Relaxed crystal structures

La4PS3 (I4/mmm), relaxed in r2SCAN+rVV10:
{"group": "I4/mmm", "cell": {"a": 5.912, "c": 11.817}, "sites": [["La", "4c", 0, 0.5, 0], ["La", "4e", 0, 0, 0.2474], ["P", "2a", 0, 0, 0], ["S", "2b", 0, 0, 0.5], ["S", "4d", 0, 0.5, 0.25]]}

Lu4SiS3 (I4/mmm), relaxed in r2SCAN+rVV10:
{"group": "I4/mmm", "cell": {"a": 5.43, "c": 10.904}, "sites": [["Lu", "4c", 0, 0.5, 0], ["Lu", "4e", 0, 0, 0.2469], ["Si", "2a", 0, 0, 0], ["S", "2b", 0, 0, 0.5], ["S", "4d", 0, 0.5, 0.25]]}

Sc4SiSe3 (I4/mmm), relaxed in r2SCAN+rVV10:
{"group": "I4/mmm", "cell": {"a": 5.432, "c": 10.964}, "sites": [["Sc", "4c", 0, 0.5, 0], ["Sc", "4e", 0, 0, 0.2383], ["Si", "2a", 0, 0, 0], ["Se", "2b", 0, 0, 0.5], ["Se", "4d", 0, 0.5, 0.25]]}

Lu4GeSe3 (I4/mmm), relaxed in r2SCAN+rVV10:
{"group": "I4/mmm", "cell": {"a": 5.614, "c": 11.296}, "sites": [["Lu", "4c", 0, 0.5, 0], ["Lu", "4e", 0, 0, 0.2413], ["Ge", "2a", 0, 0, 0], ["Se", "2b", 0, 0, 0.5], ["Se", "4d", 0, 0.5, 0.25]]}

PbLa4Se3 (I4/mmm), relaxed in r2SCAN+rVV10:
{"group": "I4/mmm", "cell": {"a": 6.234, "c": 12.448}, "sites": [["Pb", "2a", 0, 0, 0], ["La", "4c", 0, 0.5, 0], ["La", "4e", 0, 0, 0.2557], ["Se", "2b", 0, 0, 0.5], ["Se", "4d", 0, 0.5, 0.25]]}

La4BiS3 (I4/mmm), relaxed in r2SCAN+rVV10:
{"group": "I4/mmm", "cell": {"a": 6.11, "c": 12.104}, "sites": [["La", "4c", 0, 0.5, 0], ["La", "4e", 0, 0, 0.2627], ["Bi", "2a", 0, 0, 0], ["S", "2b", 0, 0, 0.5], ["S", "4d", 0, 0.5, 0.25]]}

Lu4BiP3 (I4/mmm), relaxed in r2SCAN+rVV10:
{"group": "I4/mmm", "cell": {"a": 5.702, "c": 11.306}, "sites": [["Lu", "4c", 0, 0.5, 0], ["Lu", "4e", 0, 0, 0.2637], ["Bi", "2a", 0, 0, 0], ["P", "2b", 0, 0, 0.5], ["P", "4d", 0, 0.5, 0.25]]}

Lu4GaS3 (I4/mmm), relaxed in r2SCAN+rVV10:
{"group": "I4/mmm", "cell": {"a": 5.453, "c": 10.931}, "sites": [["Lu", "4c", 0, 0.5, 0], ["Lu", "4e", 0, 0, 0.2501], ["Ga", "2a", 0, 0, 0], ["S", "2b", 0, 0, 0.5], ["S", "4d", 0, 0.5, 0.25]]}

Lu4SiS3 (I4/mmm), relaxed in PBEsol:
{"group": "I4/mmm", "cell": {"a": 5.39, "c": 10.815}, "sites": [["Lu", "4c", 0, 0.5, 0], ["Lu", "4e", 0, 0, 0.2487], ["Si", "2a", 0, 0, 0], ["S", "2b", 0, 0, 0.5], ["S", "4d", 0, 0.5, 0.25]]}
